Relaxed structures from a DFT study of the etch step (*Si)2(*SiH)GeH + H2O(g) → (*Si)(*SiH)GeH(OH) + *SiH (H2O breaking the Ge-Si back bond) on Si0.5Ge0.5(100)-(2×1), with one H on each dimer atom

They can include metastable forms and reference structures, such as a clean host or a free molecule. Learned potentials proposed many of the starting structures, and made any amorphous part.

A slab (Ge28H26OSi28), relaxed in r2SCAN+rVV10 with the first 32 atoms held:
83
Lattice="11.0667 0 0 0 11.0667 0 0 0 25" pbc="T T F"
H 3.598 0.842 6.015
H 9.121 0.841 6.005
H 4.704 1.916 6.021
H 10.257 1.954 6.036
H 0.807 3.582 6.037
H 6.372 3.599 6.016
H 1.93 4.685 6.029
H 7.483 4.721 6.046
H 9.133 6.326 6.044
H 3.584 6.371 6
H 4.724 7.489 6.036
H 10.237 7.505 6.044
H 0.831 9.102 6.049
H 6.342 9.119 6.042
H 1.928 10.234 6.016
H 7.467 10.225 6.018
Ge 2.767 0 6.959
Ge 8.3 0 6.959
Si 0 2.767 6.959
Ge 5.533 2.767 6.959
Ge 2.767 5.533 6.959
Si 8.3 5.533 6.959
Si 0 8.3 6.959
Si 5.533 8.3 6.959
Si 1.383 1.383 8.343
Ge 6.917 1.383 8.343
Si 4.15 4.15 8.343
Ge 9.683 4.15 8.343
Si 1.383 6.917 8.343
Si 6.917 6.917 8.343
Ge 4.15 9.683 8.343
Ge 9.683 9.683 8.343
Si 2.725 2.807 9.674
Si 0.049 5.513 9.703
Ge 5.534 5.534 9.721
Ge 2.755 8.278 9.742
Si 8.258 8.302 9.688
Si 5.55 11.045 9.714
Ge 11.064 0.046 9.759
Ge 8.331 2.742 9.787
Ge 4.118 1.383 10.983
Ge 9.66 6.897 10.988
Si 1.368 4.128 11.133
Si 6.937 4.168 11.061
Si 1.396 9.702 11.053
Si 9.714 1.398 11.228
Ge 4.169 6.924 11.222
Ge 6.902 9.66 11.171
Ge 5.537 2.776 12.357
Si 8.27 5.553 12.369
Ge 11.052 8.325 12.356
Si 2.769 11.056 12.355
Si 0.033 2.767 12.577
Ge 2.736 5.493 12.608
Ge 8.341 11.052 12.63
Si 5.542 8.301 12.655
Si 1.455 1.29 13.815
Ge 9.631 4.239 13.848
Si 4.082 9.774 13.84
Ge 6.835 1.439 13.921
Ge 4.234 4.081 13.94
Si 6.987 6.842 13.878
Ge 1.284 6.98 13.915
Si 9.777 9.6 13.908
Si 4.985 0.478 15.089
Ge 3.249 2.193 15.135
Si 6.068 5.068 15.128
Si 10.529 6.049 15.131
Ge 8.807 7.78 15.134
Ge 2.248 8.883 15.104
Si 0.498 10.599 15.062
Ge 7.779 3.319 15.156
H 5.337 0.084 16.493
H 5.711 5.432 16.527
H 10.883 5.648 16.525
H 0.161 11.003 16.459
H 2.833 2.524 16.577
H 8.19 2.963 16.595
O 5.596 8.218 16.551
H 8.422 8.159 16.569
H 2.625 8.543 16.564
H 4.667 8.042 16.741
H 5.68 9.17 16.682

A slab (Ge28H26OSi28), relaxed in r2SCAN+rVV10 with the first 32 atoms held:
83
Lattice="11.0667 0 0 0 11.0667 0 0 0 25" pbc="T T F"
H 3.598 0.842 6.015
H 9.121 0.841 6.005
H 4.704 1.916 6.021
H 10.257 1.954 6.036
H 0.807 3.582 6.037
H 6.372 3.599 6.016
H 1.93 4.685 6.029
H 7.483 4.721 6.046
H 9.133 6.326 6.044
H 3.584 6.371 6
H 4.724 7.489 6.036
H 10.237 7.505 6.044
H 0.831 9.102 6.049
H 6.342 9.119 6.042
H 1.928 10.234 6.016
H 7.467 10.225 6.018
Ge 2.767 0 6.959
Ge 8.3 0 6.959
Si 0 2.767 6.959
Ge 5.533 2.767 6.959
Ge 2.767 5.533 6.959
Si 8.3 5.533 6.959
Si 0 8.3 6.959
Si 5.533 8.3 6.959
Si 1.383 1.383 8.343
Ge 6.917 1.383 8.343
Si 4.15 4.15 8.343
Ge 9.683 4.15 8.343
Si 1.383 6.917 8.343
Si 6.917 6.917 8.343
Ge 4.15 9.683 8.343
Ge 9.683 9.683 8.343
Si 2.725 2.807 9.674
Si 0.05 5.513 9.703
Ge 5.533 5.534 9.721
Ge 2.753 8.278 9.742
Si 8.258 8.303 9.688
Si 5.551 11.046 9.714
Ge 11.064 0.046 9.76
Ge 8.333 2.74 9.786
Ge 4.12 1.384 10.983
Ge 9.665 6.9 10.987
Si 1.368 4.129 11.134
Si 6.934 4.163 11.058
Si 1.395 9.701 11.056
Si 9.715 1.397 11.23
Ge 4.163 6.92 11.222
Ge 6.906 9.666 11.17
Ge 5.536 2.774 12.363
Si 8.28 5.542 12.356
Ge 11.051 8.325 12.365
Si 2.772 11.055 12.352
Si 0.035 2.767 12.578
Ge 2.729 5.492 12.615
Si 5.539 8.304 12.642
Ge 8.34 11.059 12.638
Si 1.464 1.293 13.811
Si 6.993 6.837 13.843
Si 4.083 9.776 13.837
Ge 6.827 1.438 13.933
Ge 4.228 4.076 13.945
Ge 9.632 4.24 13.852
Ge 1.282 6.984 13.927
Si 9.772 9.602 13.917
Si 0.519 10.589 15.048
Si 4.995 0.456 15.113
Ge 3.26 2.178 15.143
Si 6.066 5.077 15.112
Si 10.521 6.052 15.138
Ge 8.791 7.779 15.134
Ge 2.269 8.871 15.121
Ge 7.777 3.324 15.159
H 0.196 11.03 16.444
H 5.345 0.043 16.503
H 5.72 5.489 16.504
H 10.866 5.649 16.532
H 2.825 2.519 16.577
H 8.187 2.98 16.601
H 8.36 8.147 16.556
H 2.658 8.543 16.571
H 9.874 10.23 17.582
O 9.389 9.858 18.326
H 9.751 10.313 19.091

A slab (Ge28H26OSi28), relaxed in r2SCAN+rVV10 with the first 32 atoms held:
83
Lattice="11.0667 0 0 0 11.0667 0 0 0 25" pbc="T T F"
H 3.598 0.842 6.015
H 9.121 0.841 6.005
H 4.704 1.916 6.021
H 10.257 1.954 6.036
H 0.807 3.582 6.037
H 6.372 3.599 6.016
H 1.93 4.685 6.029
H 7.483 4.721 6.046
H 9.133 6.326 6.044
H 3.584 6.371 6
H 4.724 7.489 6.036
H 10.237 7.505 6.044
H 0.831 9.102 6.049
H 6.342 9.119 6.042
H 1.928 10.234 6.016
H 7.467 10.225 6.018
Ge 2.767 0 6.959
Ge 8.3 0 6.959
Si 0 2.767 6.959
Ge 5.533 2.767 6.959
Ge 2.767 5.533 6.959
Si 8.3 5.533 6.959
Si 0 8.3 6.959
Si 5.533 8.3 6.959
Si 1.383 1.383 8.343
Ge 6.917 1.383 8.343
Si 4.15 4.15 8.343
Ge 9.683 4.15 8.343
Si 1.383 6.917 8.343
Si 6.917 6.917 8.343
Ge 4.15 9.683 8.343
Ge 9.683 9.683 8.343
Si 2.725 2.806 9.674
Si 0.05 5.513 9.702
Ge 5.534 5.534 9.721
Ge 2.754 8.279 9.742
Si 8.257 8.303 9.688
Si 5.549 11.046 9.715
Ge 11.065 0.045 9.76
Ge 8.332 2.741 9.786
Ge 4.117 1.382 10.984
Ge 9.663 6.899 10.986
Si 1.368 4.128 11.132
Si 6.935 4.165 11.06
Si 1.397 9.703 11.056
Si 9.713 1.396 11.229
Ge 4.169 6.926 11.221
Ge 6.902 9.662 11.171
Ge 5.537 2.773 12.36
Si 8.276 5.547 12.361
Ge 11.05 8.326 12.359
Si 2.772 11.054 12.36
Si 0.036 2.764 12.574
Ge 2.734 5.496 12.606
Ge 8.336 11.054 12.634
Si 5.538 8.306 12.655
Si 1.457 1.291 13.815
Ge 9.636 4.237 13.844
Si 4.087 9.78 13.85
Ge 6.824 1.431 13.93
Ge 4.223 4.075 13.938
Si 6.993 6.843 13.858
Ge 1.284 6.982 13.917
Si 9.775 9.604 13.911
Si 4.988 0.467 15.121
Ge 3.253 2.184 15.138
Si 6.077 5.055 15.095
Si 10.529 6.046 15.129
Ge 8.807 7.777 15.131
Ge 2.246 8.886 15.103
Si 0.497 10.602 15.064
Ge 7.788 3.309 15.15
H 5.33 0.085 16.52
H 5.737 5.433 16.506
H 10.879 5.643 16.523
O 5.579 8.363 16.532
H 0.162 11.006 16.461
H 2.822 2.536 16.571
H 8.188 2.978 16.597
H 8.409 8.142 16.566
H 2.619 8.55 16.567
H 5.741 7.451 16.796
H 4.659 8.522 16.772

A slab (Ge28H26OSi28), relaxed in r2SCAN+rVV10 with the first 32 atoms held:
83
Lattice="11.0667 0 0 0 11.0667 0 0 0 25" pbc="T T F"
H 3.598 0.842 6.015
H 9.121 0.841 6.005
H 4.704 1.916 6.021
H 10.257 1.954 6.036
H 0.807 3.582 6.037
H 6.372 3.599 6.016
H 1.93 4.685 6.029
H 7.483 4.721 6.046
H 9.133 6.326 6.044
H 3.584 6.371 6
H 4.724 7.489 6.036
H 10.237 7.505 6.044
H 0.831 9.102 6.049
H 6.342 9.119 6.042
H 1.928 10.234 6.016
H 7.467 10.225 6.018
Ge 2.767 0 6.959
Ge 8.3 0 6.959
Si 0 2.767 6.959
Ge 5.533 2.767 6.959
Ge 2.767 5.533 6.959
Si 8.3 5.533 6.959
Si 0 8.3 6.959
Si 5.533 8.3 6.959
Si 1.383 1.383 8.343
Ge 6.917 1.383 8.343
Si 4.15 4.15 8.343
Ge 9.683 4.15 8.343
Si 1.383 6.917 8.343
Si 6.917 6.917 8.343
Ge 4.15 9.683 8.343
Ge 9.683 9.683 8.343
Si 2.724 2.809 9.672
Si 0.05 5.519 9.704
Ge 5.544 5.526 9.713
Ge 2.721 8.295 9.729
Si 8.261 8.306 9.689
Si 5.562 11.046 9.712
Ge 11.061 0.044 9.772
Ge 8.341 2.724 9.799
Ge 4.13 1.388 10.969
Ge 9.678 6.92 10.993
Si 1.36 4.127 11.13
Si 6.952 4.164 11.062
Si 1.373 9.697 11.086
Ge 4.126 6.914 11.151
Ge 6.915 9.666 11.177
Si 9.712 1.37 11.27
Si 2.772 0.01 12.337
Ge 5.558 2.765 12.357
Si 8.299 5.562 12.352
Ge 11.043 8.311 12.431
Si 5.457 8.311 12.55
Si 0.026 2.783 12.589
Ge 2.753 5.486 12.582
Ge 8.352 11.008 12.717
Si 6.853 6.816 13.712
Si 1.5 1.339 13.797
Si 4.091 9.8 13.809
Ge 6.845 1.448 13.95
Ge 4.241 4.073 13.922
Ge 9.634 4.282 13.877
Ge 1.359 6.974 13.927
Si 9.843 9.594 14.053
H 7.717 7.744 14.489
Si 5.006 0.465 15.108
Ge 3.284 2.197 15.137
Si 6.05 5.086 15.097
Ge 2.308 8.899 15.113
Si 0.597 10.662 15.058
Ge 7.777 3.352 15.172
Si 10.738 5.927 15.23
Ge 9.639 7.992 15.92
H 0.286 0.01 16.457
H 5.34 0.031 16.495
H 0.222 5.293 16.464
H 5.697 5.55 16.471
H 7.419 7.528 16.45
H 2.843 2.547 16.565
H 8.17 3.026 16.62
H 2.722 8.561 16.554
O 8.169 7.889 16.934
H 10.607 8.553 16.983

A slab (Ge28H26OSi28), relaxed in r2SCAN+rVV10 with the first 32 atoms held:
83
Lattice="11.0667 0 0 0 11.0667 0 0 0 25" pbc="T T F"
H 3.598 0.842 6.015
H 9.121 0.841 6.005
H 4.704 1.916 6.021
H 10.257 1.954 6.036
H 0.807 3.582 6.037
H 6.372 3.599 6.016
H 1.93 4.685 6.029
H 7.483 4.721 6.046
H 9.133 6.326 6.044
H 3.584 6.371 6
H 4.724 7.489 6.036
H 10.237 7.505 6.044
H 0.831 9.102 6.049
H 6.342 9.119 6.042
H 1.928 10.234 6.016
H 7.467 10.225 6.018
Ge 2.767 0 6.959
Ge 8.3 0 6.959
Si 0 2.767 6.959
Ge 5.533 2.767 6.959
Ge 2.767 5.533 6.959
Si 8.3 5.533 6.959
Si 0 8.3 6.959
Si 5.533 8.3 6.959
Si 1.383 1.383 8.343
Ge 6.917 1.383 8.343
Si 4.15 4.15 8.343
Ge 9.683 4.15 8.343
Si 1.383 6.917 8.343
Si 6.917 6.917 8.343
Ge 4.15 9.683 8.343
Ge 9.683 9.683 8.343
Si 2.722 2.807 9.672
Si 0.042 5.513 9.704
Ge 5.536 5.537 9.731
Si 8.254 8.299 9.69
Si 5.551 11.034 9.713
Ge 0.005 0.036 9.752
Ge 8.319 2.773 9.774
Ge 2.769 8.271 9.754
Ge 4.11 1.367 10.968
Ge 9.643 6.885 10.995
Si 1.367 4.135 11.13
Si 6.935 4.182 11.089
Si 1.39 9.681 11.061
Si 9.721 1.435 11.162
Ge 6.909 9.659 11.18
Ge 4.194 6.924 11.26
Ge 5.514 2.765 12.341
Si 8.291 5.546 12.424
Ge 11.02 8.313 12.363
Si 2.774 11.033 12.351
Ge 8.339 0.074 12.542
Si 0.046 2.74 12.552
Ge 2.709 5.507 12.617
Si 5.586 8.298 12.721
Si 1.459 1.265 13.804
Si 9.797 9.751 13.791
Ge 6.805 1.421 13.899
Ge 4.169 4.031 13.911
Ge 9.642 4.164 13.853
Ge 1.245 6.992 13.94
Si 4.069 9.757 13.856
Si 7 6.776 13.983
H 8.845 8.913 14.546
Si 4.985 0.445 15.106
Ge 3.238 2.152 15.133
Ge 7.748 3.274 15.148
Si 5.982 4.979 15.097
Ge 2.23 8.882 15.136
Si 0.489 10.611 15.071
Si 10.658 5.836 15.212
Ge 8.611 6.976 15.847
H 0.115 11.044 16.446
H 5.357 0.052 16.496
H 0.165 5.256 16.464
H 5.616 5.353 16.494
H 2.811 2.513 16.563
H 8.151 2.923 16.59
H 2.621 8.541 16.583
O 8.828 8.526 16.753
H 8.02 6.054 16.948
H 8.536 8.391 17.66

A slab (Ge28H26OSi28), relaxed in r2SCAN+rVV10 with the first 32 atoms held:
83
Lattice="11.0667 0 0 0 11.0667 0 0 0 25" pbc="T T F"
H 3.598 0.842 6.015
H 9.121 0.841 6.006
H 4.704 1.916 6.021
H 10.257 1.954 6.036
H 0.807 3.582 6.037
H 6.372 3.599 6.017
H 1.93 4.685 6.029
H 7.483 4.721 6.046
H 9.133 6.326 6.044
H 3.584 6.371 6
H 4.724 7.488 6.036
H 10.237 7.505 6.044
H 0.831 9.102 6.049
H 6.342 9.119 6.042
H 1.928 10.234 6.017
H 7.467 10.225 6.018
Ge 2.767 0 6.959
Ge 8.3 0 6.959
Si 0 2.767 6.959
Ge 5.533 2.767 6.959
Ge 2.767 5.533 6.959
Si 8.3 5.533 6.959
Si 0 8.3 6.959
Si 5.533 8.3 6.959
Si 1.383 1.383 8.343
Ge 6.917 1.383 8.343
Si 4.15 4.15 8.343
Ge 9.683 4.15 8.343
Si 1.383 6.917 8.343
Si 6.917 6.917 8.343
Ge 4.15 9.683 8.343
Ge 9.683 9.683 8.343
Si 2.724 2.808 9.672
Si 0.05 5.52 9.705
Ge 5.543 5.527 9.712
Ge 2.721 8.294 9.729
Si 8.261 8.307 9.69
Si 5.561 11.047 9.713
Ge 11.061 0.043 9.771
Ge 8.341 2.723 9.798
Ge 4.13 1.388 10.971
Ge 9.675 6.917 10.993
Si 1.361 4.128 11.131
Si 6.95 4.161 11.058
Si 1.374 9.698 11.085
Ge 4.128 6.915 11.153
Ge 6.912 9.664 11.178
Si 9.713 1.371 11.268
Si 2.772 0.009 12.339
Si 8.286 5.564 12.349
Ge 5.557 2.767 12.358
Ge 11.043 8.31 12.427
Si 0.026 2.784 12.589
Ge 2.76 5.481 12.583
Si 5.461 8.306 12.555
Ge 8.348 11.013 12.714
Si 6.867 6.829 13.727
Si 1.503 1.342 13.799
Si 4.095 9.799 13.808
Ge 4.26 4.086 13.929
Ge 9.628 4.282 13.868
Ge 1.366 6.976 13.921
Ge 6.847 1.455 13.952
Si 9.848 9.604 14.044
H 7.76 7.775 14.436
Si 5.007 0.468 15.104
Ge 3.29 2.207 15.132
Si 6.058 5.114 15.119
Ge 2.312 8.899 15.113
Si 0.602 10.662 15.059
Ge 7.772 3.364 15.175
Si 10.736 5.93 15.213
Ge 9.606 7.979 15.87
H 0.285 0.005 16.46
H 5.337 0.036 16.494
H 0.2 5.313 16.466
H 5.678 5.543 16.492
H 2.847 2.549 16.563
H 8.18 3.025 16.619
H 2.722 8.559 16.555
O 8.022 7.768 16.715
H 10.512 8.539 17.002
H 8.123 8.041 17.633
